Relaxed structures from a DFT study of Ca in place of Al at the 180° domain wall on (11-20) in wurtzite AlN

They can include metastable forms and reference structures, such as a clean host or a free molecule. Learned potentials proposed many of the starting structures, and made any amorphous part.

The defect with the wall at one place (Al119CaN120, charge -1), relaxed in r2SCAN+rVV10:
240
Lattice="9.9454 0 0 0 10.7515 0 -0.0003 2.6871 23.3518" pbc="T T T"
N 2.795 2.968 0.813
Al 4.709 2.979 0.82
N 7.766 2.968 0.812
Al 9.681 2.981 0.819
N 0.309 4.741 0.814
Al 2.223 4.729 0.821
N 5.28 4.742 0.815
Al 7.194 4.73 0.82
N 2.795 8.343 0.815
N 7.766 8.344 0.816
Al 4.709 8.355 0.822
Al 9.68 8.355 0.822
N 0.308 10.116 0.805
Al 2.223 10.105 0.817
N 5.28 10.117 0.812
Al 7.193 10.105 0.818
N 2.807 0.276 2.337
Al 4.695 0.273 2.339
N 7.777 0.276 2.337
Al 9.667 0.274 2.325
N 0.319 2.058 2.337
Al 2.209 2.06 2.339
N 5.291 2.058 2.342
Al 7.181 2.06 2.337
Al 4.695 5.649 2.341
Al 9.668 5.649 2.337
N 2.806 5.65 2.342
N 7.778 5.651 2.341
N 0.32 7.431 2.338
Al 2.209 7.435 2.34
N 5.292 7.433 2.344
Al 7.181 7.435 2.341
N 2.801 2.958 3.887
Al 4.697 2.959 3.896
N 7.774 2.96 3.883
Al 9.671 2.961 3.889
N 0.315 4.749 3.882
Al 2.212 4.749 3.895
N 5.287 4.75 3.889
Al 7.184 4.75 3.894
N 2.803 8.333 3.887
Al 4.699 8.334 3.897
N 7.775 8.334 3.887
Al 9.673 8.334 3.889
N 0.317 10.123 3.859
Al 2.214 10.125 3.889
N 5.288 10.124 3.885
Al 7.183 10.124 3.889
N 0.317 2.059 5.425
Al 2.215 2.058 5.443
N 5.288 2.062 5.438
Al 7.184 2.063 5.437
N 2.803 5.645 5.438
Al 4.7 5.645 5.447
N 7.774 5.646 5.436
Al 9.673 5.642 5.437
N 0.318 7.43 5.424
Al 2.214 7.437 5.442
N 5.291 7.436 5.441
Al 7.189 7.439 5.445
N 2.81 11.022 5.426
Al 4.703 11.02 5.444
N 7.772 11.025 5.426
Al 9.669 11.024 5.402
N 0.322 10.127 6.907
Al 9.675 2.946 6.987
N 2.798 2.953 6.989
Al 4.693 2.955 6.995
N 7.777 2.955 6.977
N 0.315 4.732 6.97
Al 2.212 4.743 6.992
N 5.287 4.747 6.991
Al 7.183 4.745 6.989
N 2.805 8.333 6.985
Al 4.702 8.336 6.996
N 7.784 8.336 6.986
Al 9.685 8.337 6.98
Al 2.215 10.127 6.984
N 5.299 10.124 6.986
Al 7.194 10.125 6.988
N 0.315 2.062 8.548
N 5.292 2.06 8.535
Al 7.179 2.057 8.533
N 2.812 5.641 8.533
Al 9.666 5.635 8.518
Al 4.696 5.653 8.549
N 7.774 5.651 8.528
N 0.326 7.383 8.488
Al 2.212 7.427 8.542
N 5.302 7.436 8.538
Al 7.19 7.439 8.544
N 2.836 11.03 8.512
N 7.788 11.026 8.529
Al 9.689 11.002 8.479
Al 2.214 2.053 8.562
Al 4.712 11.023 8.552
N 0.404 9.963 9.8
N 7.713 2.985 10.037
Al 9.702 8.3 10.019
Al 2.247 10.082 10.039
N 2.814 2.97 10.076
Al 4.73 2.986 10.074
Al 9.641 3.041 10.06
Al 2.223 4.73 10.071
Al 7.183 4.749 10.063
N 0.312 4.787 10.05
N 5.274 4.763 10.081
N 2.829 8.309 10.06
Al 4.728 8.35 10.08
N 7.778 8.33 10.074
N 5.323 10.116 10.076
Al 7.227 10.109 10.079
N 2.517 10.986 11.647
Al 2.919 2.019 11.707
N 4.858 2.078 11.714
Al 7.834 2.13 11.726
N 9.684 2.367 11.733
N 2.322 5.648 11.714
Al 0.404 5.666 11.723
Al 5.386 5.67 11.727
N 7.306 5.651 11.714
Al 2.893 7.417 11.713
N 4.812 7.43 11.722
Al 7.879 7.424 11.724
N 9.793 7.443 11.718
Ca 0.188 11.009 11.704
Al 5.371 11.039 11.721
N 7.368 11.038 11.735
N 2.322 2.955 13.247
Al 2.905 4.746 13.242
Al 2.923 10.118 13.22
Al 0.421 3.015 13.262
Al 5.383 2.973 13.261
N 7.257 2.989 13.291
N 4.793 4.759 13.256
Al 7.891 4.759 13.258
N 9.78 4.804 13.295
Al 0.411 8.296 13.309
N 2.315 8.324 13.256
Al 5.387 8.323 13.256
N 7.26 8.301 13.261
N 4.831 10.116 13.274
Al 7.84 10.091 13.331
N 9.658 9.956 13.556
Al 2.891 2.055 14.799
N 4.785 2.068 14.813
Al 7.875 2.065 14.809
N 9.778 2.06 14.814
Al 0.43 5.638 14.843
N 2.326 5.636 14.815
Al 5.388 5.647 14.809
N 7.281 5.645 14.819
Al 2.901 7.434 14.809
N 4.795 7.436 14.819
Al 7.885 7.431 14.815
N 2.317 11.012 14.802
Al 5.375 11.029 14.823
N 9.777 7.39 14.865
Al 0.408 10.995 14.869
N 7.254 11.041 14.853
Al 0.415 2.946 16.366
N 2.313 2.953 16.364
Al 5.391 2.955 16.356
N 7.287 2.959 16.371
Al 2.908 4.743 16.358
N 4.803 4.746 16.366
Al 7.877 4.748 16.36
N 9.775 4.732 16.384
Al 0.41 8.337 16.374
N 2.311 8.332 16.365
Al 5.39 8.336 16.357
N 7.289 8.339 16.366
Al 2.897 10.124 16.356
N 4.791 10.123 16.375
Al 7.883 10.132 16.374
N 9.776 10.128 16.445
Al 2.906 2.061 17.909
N 4.802 2.062 17.915
Al 7.876 2.061 17.914
Al 0.419 5.642 17.917
N 2.317 5.644 17.914
Al 5.392 5.646 17.908
N 7.289 5.648 17.916
Al 2.904 7.438 17.908
N 4.803 7.437 17.915
Al 7.879 7.439 17.911
N 9.775 7.431 17.93
N 2.32 11.024 17.922
Al 5.388 11.021 17.914
N 7.283 11.024 17.93
N 9.774 12.812 17.928
Al 0.424 11.025 17.951
Al 0.42 2.961 19.463
N 2.318 2.959 19.464
Al 5.393 2.959 19.457
N 7.289 2.96 19.468
Al 2.907 4.749 19.457
N 9.776 4.75 19.472
N 4.804 4.75 19.464
Al 7.879 4.75 19.458
Al 0.42 8.334 19.466
N 2.318 8.333 19.465
Al 5.393 8.334 19.458
N 7.29 8.334 19.467
Al 2.909 10.124 19.462
N 4.804 10.124 19.47
Al 7.879 10.125 19.466
N 9.776 10.123 19.493
Al 0.424 5.649 21.016
Al 5.397 5.649 21.012
N 2.314 5.651 21.01
N 7.286 5.651 21.011
Al 2.911 7.435 21.013
N 4.8 7.433 21.011
Al 7.883 7.435 21.014
N 9.772 7.432 21.017
Al 0.425 11.025 21.027
N 2.315 11.027 21.015
Al 5.397 11.024 21.016
N 7.285 11.027 21.018
Al 2.911 12.811 21.012
N 4.8 12.809 21.01
Al 7.883 12.811 21.014
N 9.773 12.809 21.014
Al 0.412 2.98 22.53
N 2.326 2.968 22.537
Al 5.382 2.979 22.531
N 7.296 2.968 22.539
Al 2.898 4.73 22.532
N 4.812 4.742 22.538
Al 7.869 4.729 22.532
N 9.784 4.741 22.54
N 2.326 8.342 22.539
N 7.297 8.342 22.54
Al 0.411 8.354 22.535
Al 5.383 8.354 22.533
Al 2.898 10.104 22.535
N 4.812 10.116 22.541
Al 7.869 10.105 22.536
N 9.783 10.115 22.547

The defect with the wall at one place (Al119CaN120, charge -1), relaxed in r2SCAN+rVV10:
240
Lattice="9.9454 0 0 0 10.7515 0 -0.0003 2.6871 23.3518" pbc="T T T"
N 2.803 2.968 0.814
Al 4.717 2.979 0.822
N 7.774 2.968 0.815
Al 9.689 2.981 0.82
N 0.317 4.741 0.816
Al 2.231 4.73 0.823
N 5.288 4.742 0.816
Al 7.202 4.73 0.823
N 2.803 8.344 0.817
N 7.773 8.344 0.818
Al 4.717 8.355 0.824
Al 9.688 8.356 0.824
N 0.316 10.117 0.807
Al 2.231 10.106 0.819
N 5.288 10.117 0.813
Al 7.201 10.106 0.821
N 2.815 0.277 2.338
Al 4.703 0.274 2.339
N 7.785 0.276 2.34
Al 9.675 0.275 2.327
N 0.327 2.059 2.339
Al 2.217 2.061 2.34
N 5.3 2.058 2.344
Al 7.189 2.061 2.342
Al 4.703 5.649 2.343
Al 9.676 5.65 2.339
N 2.814 5.652 2.344
N 7.786 5.651 2.345
N 0.328 7.432 2.34
Al 2.217 7.436 2.342
N 5.3 7.433 2.345
Al 7.189 7.436 2.344
N 2.81 2.96 3.886
Al 4.707 2.96 3.897
N 7.782 2.959 3.889
Al 9.68 2.962 3.891
N 0.324 4.75 3.883
Al 7.192 4.75 3.898
Al 2.22 4.75 3.897
N 5.296 4.75 3.891
N 2.81 8.335 3.889
Al 4.707 8.334 3.898
N 7.782 8.334 3.891
Al 9.68 8.335 3.891
N 0.324 10.124 3.862
Al 2.221 10.126 3.889
N 5.296 10.125 3.885
Al 7.191 10.124 3.893
N 0.326 2.061 5.425
Al 2.224 2.061 5.441
N 5.297 2.062 5.439
Al 7.194 2.062 5.446
N 2.811 5.648 5.439
Al 4.707 5.646 5.447
N 7.782 5.645 5.441
Al 9.681 5.643 5.438
N 0.325 7.432 5.426
Al 2.221 7.439 5.445
N 5.297 7.437 5.441
Al 7.196 7.438 5.448
N 2.817 11.024 5.425
Al 4.711 11.021 5.441
N 7.779 11.024 5.433
Al 9.676 11.026 5.404
N 0.324 10.128 6.909
Al 9.685 2.947 6.989
N 2.812 2.959 6.983
Al 4.709 2.956 6.999
N 7.787 2.953 6.991
N 0.325 4.733 6.971
Al 2.223 4.748 6.995
N 5.297 4.747 6.989
Al 7.192 4.743 6.997
N 2.811 8.339 6.989
Al 4.709 8.337 6.998
N 7.789 8.333 6.99
Al 9.69 8.337 6.982
Al 2.217 10.132 6.981
N 5.308 10.123 6.98
Al 7.202 10.124 6.999
N 0.322 2.06 8.541
Al 2.224 2.065 8.545
N 5.314 2.068 8.541
N 2.818 5.645 8.536
Al 4.712 5.647 8.546
N 7.773 5.636 8.54
Al 9.669 5.638 8.512
N 0.323 7.39 8.491
Al 2.214 7.431 8.54
N 5.304 7.436 8.536
Al 7.198 7.434 8.547
N 2.846 11.041 8.502
Al 4.725 11.029 8.532
Al 9.692 10.995 8.486
Al 7.209 2.055 8.555
N 7.783 11.012 8.553
N 0.441 9.956 9.799
Al 9.688 8.296 10.046
Al 2.259 10.091 10.024
N 2.843 2.989 10.064
Al 4.717 2.973 10.094
N 7.777 2.955 10.108
Al 9.678 3.015 10.092
Al 7.194 4.746 10.113
N 0.32 4.803 10.06
Al 2.209 4.759 10.097
N 5.306 4.759 10.099
N 2.84 8.301 10.094
Al 4.713 8.323 10.1
N 7.785 8.324 10.099
N 5.268 10.116 10.081
Al 7.177 10.118 10.135
Al 7.181 2.019 11.648
Al 2.266 2.13 11.629
N 5.241 2.078 11.641
N 0.416 2.366 11.622
N 7.778 5.648 11.641
N 2.794 5.651 11.641
Al 4.714 5.67 11.628
Al 9.695 5.666 11.632
N 0.307 7.443 11.637
Al 2.221 7.424 11.632
N 5.288 7.43 11.633
Al 7.207 7.417 11.643
N 2.731 11.038 11.62
Al 4.729 11.039 11.634
N 7.582 10.986 11.708
Ca 9.912 11.009 11.651
Al 0.459 3.041 13.294
N 2.386 2.985 13.318
Al 5.37 2.986 13.28
N 7.285 2.97 13.279
Al 2.917 4.749 13.291
Al 7.877 4.73 13.283
N 4.826 4.763 13.274
N 9.788 4.786 13.305
Al 0.398 8.3 13.336
N 2.322 8.33 13.281
Al 5.372 8.35 13.275
N 7.271 8.309 13.295
Al 2.873 10.109 13.276
N 4.777 10.116 13.278
Al 7.853 10.082 13.316
N 9.696 9.963 13.555
Al 2.921 2.057 14.822
N 4.808 2.059 14.82
Al 7.886 2.053 14.792
N 9.785 2.061 14.807
Al 0.434 5.635 14.837
N 7.288 5.641 14.822
N 2.326 5.651 14.827
Al 5.404 5.653 14.806
Al 2.91 7.439 14.811
N 4.797 7.436 14.818
Al 7.888 7.427 14.813
N 2.311 11.026 14.826
Al 5.387 11.023 14.803
N 7.264 11.03 14.843
N 9.774 7.383 14.868
Al 0.411 11.002 14.876
Al 0.425 2.946 16.367
N 2.323 2.955 16.378
Al 5.407 2.955 16.359
N 7.302 2.953 16.365
Al 2.917 4.745 16.365
N 4.813 4.747 16.364
Al 7.888 4.742 16.363
N 9.785 4.731 16.385
Al 0.415 8.337 16.376
N 2.316 8.335 16.37
Al 5.398 8.336 16.359
N 7.294 8.332 16.371
Al 2.906 10.125 16.367
N 4.801 10.124 16.369
Al 7.885 10.127 16.371
N 9.778 10.127 16.448
Al 2.916 2.062 17.917
N 4.812 2.062 17.916
Al 0.427 5.642 17.918
N 2.326 5.646 17.919
Al 5.4 5.644 17.908
N 7.297 5.644 17.917
Al 2.911 7.438 17.911
N 4.809 7.436 17.915
Al 7.886 7.436 17.913
N 9.782 7.43 17.932
N 2.328 11.024 17.929
Al 5.397 11.02 17.911
N 7.29 11.022 17.929
Al 7.885 12.809 17.911
N 9.783 12.81 17.929
Al 0.43 11.023 17.953
Al 0.429 2.96 19.464
N 2.326 2.959 19.471
Al 5.403 2.958 19.459
N 7.299 2.958 19.467
Al 2.916 4.75 19.461
N 4.813 4.749 19.465
Al 7.888 4.748 19.46
N 9.785 4.749 19.473
Al 0.427 8.333 19.468
N 2.325 8.333 19.469
Al 5.401 8.333 19.459
N 7.297 8.332 19.469
Al 2.917 10.123 19.466
N 4.812 10.123 19.47
Al 7.886 10.124 19.466
N 9.783 10.122 19.495
Al 0.432 5.649 21.017
Al 5.405 5.648 21.014
N 7.294 5.65 21.013
N 2.322 5.651 21.013
Al 2.918 7.435 21.015
N 4.808 7.432 21.013
Al 7.891 7.434 21.016
N 9.78 7.431 21.019
Al 0.433 11.025 21.029
N 2.323 11.027 21.018
Al 5.405 11.023 21.016
N 7.293 11.027 21.018
Al 2.92 12.811 21.016
N 4.809 12.809 21.012
Al 7.891 12.81 21.015
N 9.781 12.809 21.015
Al 0.42 2.98 22.532
N 2.334 2.968 22.54
Al 5.391 2.979 22.533
N 7.305 2.967 22.54
Al 2.906 4.73 22.534
N 4.82 4.741 22.54
Al 7.877 4.729 22.534
N 9.791 4.741 22.541
N 2.334 8.342 22.542
N 7.305 8.342 22.542
Al 0.419 8.354 22.537
Al 5.391 8.354 22.535
Al 2.906 10.104 22.537
N 4.82 10.116 22.543
Al 7.877 10.104 22.538
N 9.791 10.115 22.549

The defect with the wall at one place (Al119CaN120, charge -1), relaxed in r2SCAN+rVV10:
240
Lattice="9.9454 0 0 0 10.7515 0 -0.0003 2.6871 23.3518" pbc="T T T"
N 2.803 2.968 0.816
Al 4.717 2.98 0.824
N 7.774 2.967 0.816
Al 9.689 2.98 0.821
N 0.316 4.742 0.815
Al 2.231 4.73 0.823
N 5.289 4.742 0.817
Al 7.203 4.73 0.823
N 2.803 8.344 0.819
N 7.774 8.343 0.818
Al 4.717 8.355 0.826
Al 9.689 8.355 0.824
N 0.316 10.117 0.808
Al 2.23 10.106 0.821
N 5.288 10.118 0.815
Al 7.202 10.105 0.82
N 2.813 0.276 2.34
Al 4.702 0.273 2.341
N 7.784 0.276 2.341
Al 9.674 0.274 2.33
N 0.326 2.058 2.341
Al 2.216 2.06 2.341
N 5.299 2.058 2.345
Al 7.188 2.06 2.342
Al 4.702 5.649 2.344
Al 9.675 5.649 2.34
N 2.813 5.651 2.345
N 7.785 5.65 2.345
N 0.326 7.432 2.341
Al 2.216 7.435 2.344
N 5.299 7.433 2.346
Al 7.188 7.435 2.343
N 2.808 2.959 3.889
Al 4.704 2.959 3.899
N 7.78 2.959 3.89
Al 9.678 2.961 3.894
N 0.322 4.749 3.885
Al 2.219 4.749 3.898
N 5.294 4.75 3.892
Al 7.191 4.749 3.898
N 2.808 8.334 3.891
Al 4.704 8.334 3.899
N 7.78 8.333 3.891
Al 9.678 8.334 3.892
N 0.322 10.124 3.867
Al 2.218 10.125 3.892
N 5.294 10.124 3.887
Al 7.189 10.124 3.893
N 0.322 2.06 5.431
Al 2.22 2.06 5.444
N 5.294 2.061 5.441
Al 7.191 2.062 5.447
N 2.808 5.646 5.441
Al 4.705 5.645 5.449
N 7.78 5.644 5.441
Al 9.679 5.642 5.441
N 0.322 7.431 5.428
Al 2.218 7.438 5.447
N 5.294 7.436 5.442
Al 7.192 7.437 5.447
N 2.812 11.022 5.431
Al 4.706 11.02 5.443
N 7.777 11.024 5.431
Al 9.674 11.024 5.412
N 0.319 10.126 6.922
Al 9.679 2.947 6.994
N 2.808 2.956 6.988
Al 4.705 2.954 7.001
N 7.782 2.953 6.992
N 0.322 4.734 6.975
Al 2.219 4.745 6.997
N 5.294 4.745 6.99
Al 7.189 4.743 6.997
N 2.806 8.336 6.992
Al 4.704 8.335 7
N 7.783 8.333 6.989
Al 9.684 8.336 6.984
Al 2.212 10.129 6.989
N 5.3 10.123 6.982
Al 7.196 10.125 6.994
N 0.315 2.06 8.547
N 5.307 2.063 8.545
N 2.814 5.643 8.537
Al 4.708 5.645 8.548
N 7.773 5.639 8.538
Al 9.67 5.639 8.52
N 0.319 7.396 8.497
Al 2.211 7.431 8.546
N 5.3 7.432 8.537
Al 7.195 7.435 8.546
N 2.828 11.036 8.515
Al 4.705 11.025 8.535
N 7.777 11.014 8.543
Al 9.688 10.995 8.499
Al 2.217 2.061 8.552
Al 7.204 2.057 8.558
N 0.422 9.979 9.844
N 2.827 2.973 10.074
Al 4.704 2.97 10.09
N 7.776 2.958 10.109
Al 9.688 3.01 10.102
N 0.318 4.803 10.069
Al 2.212 4.753 10.095
N 5.299 4.761 10.1
Al 7.194 4.75 10.103
N 2.825 8.295 10.099
Al 4.703 8.314 10.098
N 7.777 8.327 10.095
Al 9.689 8.303 10.05
Al 2.245 10.097 10.057
N 5.237 10.11 10.079
Al 7.14 10.118 10.098
Al 2.245 2.115 11.666
N 5.242 2.09 11.658
Al 7.136 2.06 11.665
N 0.427 2.358 11.658
N 2.804 5.641 11.656
Al 4.699 5.649 11.659
N 7.789 5.645 11.655
Al 9.681 5.654 11.657
N 0.316 7.444 11.654
Al 2.21 7.434 11.66
N 5.31 7.43 11.653
Al 7.2 7.435 11.66
N 2.759 11.022 11.662
Al 4.702 11.023 11.664
N 7.509 11.014 11.66
Ca 9.739 11.016 11.679
N 2.823 2.995 13.224
Al 4.716 2.999 13.197
N 7.768 2.963 13.196
Al 9.695 3.035 13.197
Al 2.213 4.741 13.194
Al 7.207 4.732 13.187
N 0.299 4.804 13.23
N 5.294 4.759 13.192
N 2.829 8.3 13.19
Al 4.718 8.33 13.189
N 7.757 8.329 13.207
Al 9.692 8.304 13.238
Al 2.262 10.073 13.247
N 5.212 10.108 13.232
Al 7.133 10.089 13.193
N 0.421 9.944 13.46
Al 7.879 2.024 14.82
N 9.798 2.044 14.826
Al 2.926 2.065 14.843
N 4.839 2.07 14.835
N 7.297 5.639 14.838
N 2.336 5.655 14.846
Al 5.39 5.66 14.835
Al 2.911 7.415 14.835
N 4.828 7.424 14.844
Al 7.857 7.406 14.845
Al 5.362 11.043 14.847
N 7.281 11.018 14.836
Al 0.418 5.668 14.865
N 9.753 7.391 14.881
Al 0.467 11.025 14.901
N 2.393 11.059 14.872
Al 0.433 2.951 16.355
N 2.325 2.968 16.377
Al 5.418 2.961 16.358
N 7.307 2.953 16.364
Al 2.922 4.748 16.362
N 4.812 4.743 16.37
Al 7.895 4.739 16.356
N 9.783 4.732 16.382
Al 0.426 8.345 16.352
N 2.322 8.343 16.364
Al 5.407 8.336 16.363
N 7.292 8.338 16.375
Al 2.931 10.127 16.378
N 4.815 10.118 16.389
Al 7.89 10.125 16.357
N 9.777 10.129 16.422
Al 2.919 2.063 17.916
N 4.817 2.063 17.916
N 9.791 2.062 17.923
Al 0.43 5.646 17.916
N 2.328 5.649 17.919
Al 5.405 5.647 17.912
N 7.302 5.644 17.914
Al 2.913 7.44 17.911
N 4.811 7.436 17.919
Al 7.894 7.437 17.913
N 9.791 7.437 17.921
Al 0.432 11.023 17.942
N 2.33 11.025 17.934
Al 5.408 11.023 17.922
N 7.301 11.023 17.923
Al 7.894 12.81 17.912
Al 0.433 2.961 19.461
N 2.33 2.961 19.469
Al 5.405 2.959 19.459
N 7.302 2.958 19.465
Al 7.891 4.749 19.458
Al 2.919 4.751 19.46
N 4.816 4.75 19.466
N 9.788 4.75 19.47
Al 0.431 8.334 19.462
N 2.329 8.335 19.468
Al 5.404 8.334 19.46
N 7.301 8.332 19.467
Al 2.92 10.126 19.47
N 4.816 10.125 19.474
Al 7.891 10.124 19.463
N 9.786 10.123 19.487
Al 0.434 5.65 21.016
Al 5.407 5.649 21.015
N 2.325 5.651 21.014
N 7.297 5.65 21.012
Al 2.921 7.436 21.015
N 4.81 7.433 21.014
Al 7.893 7.435 21.015
N 9.783 7.433 21.016
Al 0.435 11.025 21.025
N 2.325 11.028 21.02
Al 5.408 11.025 21.02
N 7.296 11.027 21.016
Al 2.921 12.812 21.016
N 4.811 12.809 21.012
Al 7.894 12.811 21.014
N 9.784 12.81 21.013
Al 0.421 2.98 22.532
N 2.335 2.968 22.541
Al 5.392 2.979 22.534
N 7.306 2.967 22.54
Al 2.907 4.73 22.535
N 4.821 4.742 22.541
Al 7.878 4.729 22.534
N 9.793 4.742 22.541
N 2.335 8.342 22.542
N 7.307 8.342 22.542
Al 0.42 8.355 22.536
Al 5.392 8.354 22.536
Al 2.907 10.105 22.539
N 4.821 10.117 22.545
Al 7.878 10.104 22.537
N 9.792 10.116 22.547

The defect with the wall at one place (Al119CaN120, charge -1), relaxed in r2SCAN+rVV10:
240
Lattice="9.9454 0 0 0 10.7515 0 -0.0003 2.6871 23.3518" pbc="T T T"
N 2.801 2.968 0.815
Al 4.715 2.979 0.823
N 7.773 2.968 0.816
Al 9.687 2.981 0.821
N 0.315 4.742 0.816
Al 2.229 4.73 0.823
N 5.287 4.742 0.817
Al 7.201 4.73 0.823
N 2.801 8.343 0.818
N 7.772 8.344 0.818
Al 4.715 8.355 0.825
Al 9.687 8.355 0.824
N 0.314 10.117 0.808
Al 2.229 10.106 0.82
N 5.286 10.117 0.814
Al 7.2 10.106 0.821
N 2.813 0.276 2.339
Al 4.701 0.273 2.34
N 7.783 0.276 2.34
Al 9.673 0.274 2.33
N 0.325 2.059 2.34
Al 2.215 2.06 2.341
N 5.298 2.058 2.345
Al 7.188 2.061 2.342
Al 4.702 5.649 2.344
Al 9.674 5.649 2.341
N 2.812 5.651 2.345
N 7.784 5.651 2.345
N 0.326 7.432 2.341
Al 2.215 7.436 2.343
N 5.298 7.433 2.346
Al 7.187 7.436 2.344
N 2.808 2.959 3.888
Al 4.705 2.959 3.899
N 7.78 2.959 3.89
Al 9.678 2.961 3.893
N 0.322 4.75 3.885
Al 2.219 4.75 3.898
Al 7.191 4.75 3.899
N 5.294 4.75 3.892
N 2.808 8.334 3.891
Al 4.705 8.334 3.9
N 7.78 8.334 3.891
Al 9.679 8.334 3.893
N 0.322 10.124 3.866
Al 2.219 10.125 3.892
N 5.294 10.124 3.886
Al 7.189 10.125 3.893
N 0.324 2.061 5.43
Al 2.222 2.06 5.444
N 5.296 2.062 5.441
Al 7.192 2.062 5.447
N 2.81 5.647 5.441
Al 4.706 5.645 5.449
N 7.782 5.645 5.442
Al 9.681 5.643 5.442
N 0.324 7.432 5.429
Al 2.22 7.439 5.448
N 5.296 7.436 5.443
Al 7.194 7.438 5.449
N 2.814 11.023 5.43
Al 4.708 11.021 5.442
N 7.778 11.025 5.431
Al 9.675 11.025 5.411
N 0.322 10.127 6.92
Al 9.682 2.948 6.994
N 2.811 2.957 6.987
Al 4.708 2.954 7.001
N 7.785 2.955 6.992
N 0.325 4.735 6.976
Al 2.223 4.746 6.998
N 5.297 4.746 6.991
Al 7.192 4.744 6.998
N 2.81 8.337 6.993
Al 4.708 8.336 7.001
N 7.787 8.334 6.989
Al 9.687 8.337 6.985
Al 2.215 10.13 6.989
N 5.304 10.124 6.982
Al 7.199 10.126 6.994
N 0.319 2.061 8.547
N 5.312 2.065 8.545
N 2.819 5.643 8.538
Al 4.712 5.646 8.549
N 7.777 5.641 8.54
Al 9.674 5.639 8.521
N 0.323 7.396 8.498
Al 2.216 7.431 8.547
N 5.305 7.433 8.539
Al 7.199 7.437 8.548
N 2.833 11.037 8.514
Al 4.71 11.027 8.534
N 7.781 11.015 8.544
Al 9.693 10.996 8.497
Al 2.221 2.062 8.551
Al 7.208 2.059 8.558
N 0.431 9.977 9.837
N 2.832 2.975 10.073
Al 4.709 2.971 10.093
N 7.782 2.962 10.107
Al 9.694 3.011 10.104
N 0.323 4.805 10.072
Al 2.217 4.756 10.098
N 5.305 4.761 10.101
Al 7.202 4.755 10.108
N 2.832 8.295 10.101
Al 4.71 8.313 10.103
N 7.783 8.331 10.097
Al 9.696 8.302 10.053
Al 2.254 10.097 10.057
N 5.243 10.109 10.076
Al 7.145 10.121 10.101
Al 2.252 2.116 11.658
N 5.242 2.095 11.66
Al 7.144 2.066 11.659
N 0.428 2.355 11.66
N 2.808 5.638 11.66
Al 4.709 5.646 11.658
N 7.791 5.645 11.662
Al 9.692 5.656 11.659
Al 2.22 7.437 11.66
N 5.312 7.435 11.661
Al 7.211 7.442 11.66
N 0.319 7.455 11.664
N 2.763 11.017 11.663
Al 4.719 11.02 11.659
N 7.512 11.017 11.663
Ca 9.752 11.004 11.67
N 2.833 2.981 13.246
Al 4.705 2.973 13.23
N 7.786 2.964 13.211
Al 9.689 3.012 13.218
Al 7.196 4.749 13.217
N 0.325 4.799 13.247
Al 2.213 4.755 13.225
N 5.307 4.756 13.215
N 2.834 8.299 13.221
Al 4.705 8.315 13.223
N 7.787 8.334 13.225
N 5.247 10.104 13.243
Al 7.14 10.117 13.227
Al 9.691 8.303 13.278
Al 2.254 10.095 13.275
N 0.441 9.969 13.504
Al 2.225 2.046 14.741
Al 7.222 2.037 14.737
N 5.31 2.057 14.748
Al 4.721 5.664 14.744
Al 2.219 7.411 14.749
Al 7.205 7.413 14.748
N 0.305 2.053 14.752
N 7.762 5.644 14.763
N 2.812 5.654 14.758
Al 9.677 5.653 14.773
N 0.309 7.383 14.805
N 5.295 7.423 14.759
Al 4.724 11.05 14.759
N 7.771 11.017 14.761
Al 9.703 11.016 14.807
N 2.835 11.056 14.78
Al 0.411 2.969 16.389
N 2.324 2.968 16.389
Al 5.397 2.971 16.38
N 7.309 2.957 16.389
Al 2.905 4.726 16.382
N 4.822 4.734 16.385
Al 7.865 4.721 16.393
N 9.776 4.725 16.404
Al 5.389 8.35 16.386
N 7.302 8.336 16.391
Al 0.413 8.364 16.392
N 2.33 8.353 16.385
Al 2.91 10.114 16.392
N 4.827 10.114 16.398
Al 7.86 10.103 16.401
N 9.761 10.116 16.457
Al 2.914 2.062 17.905
Al 0.429 5.646 17.908
Al 5.4 5.646 17.906
N 7.289 5.649 17.921
N 2.32 5.651 17.913
Al 2.912 7.439 17.903
N 4.803 7.431 17.917
Al 7.892 7.433 17.909
N 9.781 7.43 17.925
Al 0.429 11.024 17.938
N 2.321 11.028 17.927
Al 5.399 11.024 17.916
N 7.284 11.028 17.932
N 4.805 12.81 17.914
Al 7.889 12.807 17.912
N 9.779 12.807 17.927
Al 0.428 2.961 19.463
N 2.325 2.959 19.465
Al 5.399 2.959 19.458
N 7.296 2.958 19.467
Al 7.887 4.748 19.462
Al 2.913 4.75 19.458
N 4.81 4.75 19.465
N 9.784 4.751 19.469
Al 0.426 8.334 19.465
N 2.324 8.333 19.466
Al 5.399 8.333 19.459
N 7.296 8.332 19.466
Al 2.913 10.124 19.466
N 4.809 10.124 19.472
Al 7.886 10.123 19.468
N 9.783 10.124 19.489
Al 0.43 5.649 21.015
Al 5.402 5.648 21.013
N 2.32 5.651 21.011
N 7.292 5.65 21.013
Al 2.916 7.436 21.013
N 4.806 7.432 21.012
Al 7.889 7.435 21.015
N 9.778 7.432 21.016
Al 0.43 11.025 21.026
N 2.321 11.027 21.017
Al 5.402 11.023 21.017
N 7.292 11.027 21.018
Al 2.917 12.812 21.013
N 4.807 12.809 21.01
Al 7.888 12.811 21.015
N 9.779 12.809 21.014
Al 0.418 2.98 22.532
N 2.332 2.968 22.539
Al 5.389 2.979 22.533
N 7.303 2.967 22.54
Al 2.904 4.73 22.533
N 4.818 4.742 22.54
Al 7.875 4.729 22.535
N 9.79 4.742 22.541
N 2.332 8.342 22.541
N 7.303 8.342 22.542
Al 0.417 8.354 22.536
Al 5.389 8.353 22.535
Al 2.904 10.105 22.537
N 4.818 10.116 22.544
Al 7.875 10.104 22.538
N 9.789 10.116 22.547
